Relaxed surfaces of SiS2Sc3 (Immm)

Miller indices refer to the conventional cell with roughly a = 3.7 Å, b = 11.2 Å, c = 5.3 Å. A slab's termination, or an adsorbate's site, needn't be the most stable one. Unless it was free, the lattice is the bulk crystal's, which may come from another functional.

A (001) slab (6 S, 9 Sc and 3 Si atoms), relaxed in RPBE:
18
Lattice="3.7804 0 0 0 11.4295 0 0 0 20.2547" pbc="T T F"
Si 0 0 7.315
S 0 3.842 7.343
S 0 7.588 7.343
Sc 1.89 1.897 7.584
Sc 1.89 5.715 7.596
Sc 1.89 9.532 7.584
Sc 0 0 10.127
S 1.89 1.922 10.127
Sc 0 3.84 10.127
Si 1.89 5.715 10.127
Sc 0 7.589 10.127
S 1.89 9.508 10.127
Sc 1.89 1.897 12.671
Sc 1.89 5.715 12.659
Sc 1.89 9.532 12.671
Si 0 0 12.939
S 0 3.842 12.912
S 0 7.588 12.912

A (001) slab with N added as an adsorbate (1 N, 12 S, 18 Sc and 6 Si atoms), relaxed in RPBE with the first 24 atoms held:
37
Lattice="7.5609 0 0 0 11.4295 0 0 0 20.2547" pbc="T T F"
Si 0 0 6.065
Si 3.78 0 6.065
S 0 3.842 6.093
S 3.78 3.842 6.093
S 0 7.588 6.093
S 3.78 7.588 6.093
Sc 1.89 1.897 6.334
Sc 5.671 1.897 6.334
Sc 1.89 5.715 6.346
Sc 5.671 5.715 6.346
Sc 1.89 9.532 6.334
Sc 5.671 9.532 6.334
Sc 0 0 8.877
Sc 3.78 0 8.877
S 1.89 1.922 8.877
S 5.671 1.922 8.877
Sc 0 3.84 8.877
Sc 3.78 3.84 8.877
Si 1.89 5.715 8.877
Si 5.671 5.715 8.877
Sc 0 7.589 8.877
Sc 3.78 7.589 8.877
S 1.89 9.508 8.877
S 5.671 9.508 8.877
Sc 5.67 1.881 11.43
Sc 1.889 1.984 11.427
Sc 1.889 5.715 11.414
Sc 5.67 5.715 11.411
Sc 1.89 9.445 11.427
Sc 5.67 9.548 11.429
S 3.787 3.859 11.672
S 7.552 3.859 11.672
S 3.787 7.57 11.672
S 7.553 7.57 11.671
Si 0.044 0 11.782
Si 3.735 0 11.782
N 1.89 0 12.158

A (001) slab with N added as an adsorbate (1 N, 12 S, 18 Sc and 6 Si atoms), relaxed in RPBE with the first 24 atoms held:
37
Lattice="7.5609 0 0 0 11.4295 0 0 0 20.2547" pbc="T T F"
Si 0 0 6.065
Si 3.78 0 6.065
S 0 3.842 6.093
S 3.78 3.842 6.093
S 0 7.588 6.093
S 3.78 7.588 6.093
Sc 1.89 1.897 6.334
Sc 5.671 1.897 6.334
Sc 1.89 5.715 6.346
Sc 5.671 5.715 6.346
Sc 1.89 9.532 6.334
Sc 5.671 9.532 6.334
Sc 0 0 8.877
Sc 3.78 0 8.877
S 1.89 1.922 8.877
S 5.671 1.922 8.877
Sc 0 3.84 8.877
Sc 3.78 3.84 8.877
Si 1.89 5.715 8.877
Si 5.671 5.715 8.877
Sc 0 7.589 8.877
Sc 3.78 7.589 8.877
S 1.89 9.508 8.877
S 5.671 9.508 8.877
Sc 1.909 5.724 11.407
Sc 5.652 5.724 11.407
Sc 1.953 9.424 11.409
Sc 5.608 9.424 11.409
S 0 4.042 11.539
Sc 1.763 1.867 11.574
Sc 5.798 1.867 11.574
S 0 7.577 11.625
S 3.78 3.834 11.673
S 3.78 7.557 11.698
Si 3.78 11.391 11.706
Si 0 11.189 11.806
N 0 1.361 12.488

A (130) slab (6 S, 9 Sc and 3 Si atoms), relaxed in RPBE:
18
Lattice="5.3547 0 0 -2.6773 8.0508 0 0 0 20.2987" pbc="T T F"
Si 0 2.697 7.238
S 0 7.997 7.384
S 2.677 5.365 7.466
Sc 0 0.006 7.574
Sc 2.677 2.677 7.586
Sc 0 5.325 7.647
Si 0 0 10.149
Sc 2.677 0 10.149
Sc 0 2.656 10.094
S 2.677 2.703 10.132
S 0 5.348 10.166
Sc 2.677 5.394 10.205
Sc 2.677 2.726 12.651
Sc 0 5.374 12.712
Sc 2.677 8.045 12.725
S 0 2.686 12.833
S 2.677 0.054 12.915
Si 2.677 5.354 13.061

A (130) slab with N added as an adsorbate (1 N, 6 S, 9 Sc and 3 Si atoms), relaxed in RPBE with the first 12 atoms held:
19
Lattice="5.3547 0 0 -2.6773 8.0508 0 0 0 20.2987" pbc="T T F"
Si 0 2.697 5.988
S 0 7.997 6.134
S 2.677 5.365 6.216
Sc 0 0.006 6.324
Sc 2.677 2.677 6.336
Sc 0 5.325 6.397
Sc 0 2.656 8.844
Si 0 0 8.899
Sc 2.677 0 8.899
S 2.677 2.703 8.882
S 0 5.348 8.916
Sc 2.677 5.394 8.955
Sc 0.022 0.101 11.465
S 0.159 2.647 11.46
S 2.681 0.091 11.611
Sc 2.808 2.863 11.567
Sc -0.288 5.318 11.625
Si 2.432 5.527 11.875
N 3.531 4.389 12.657
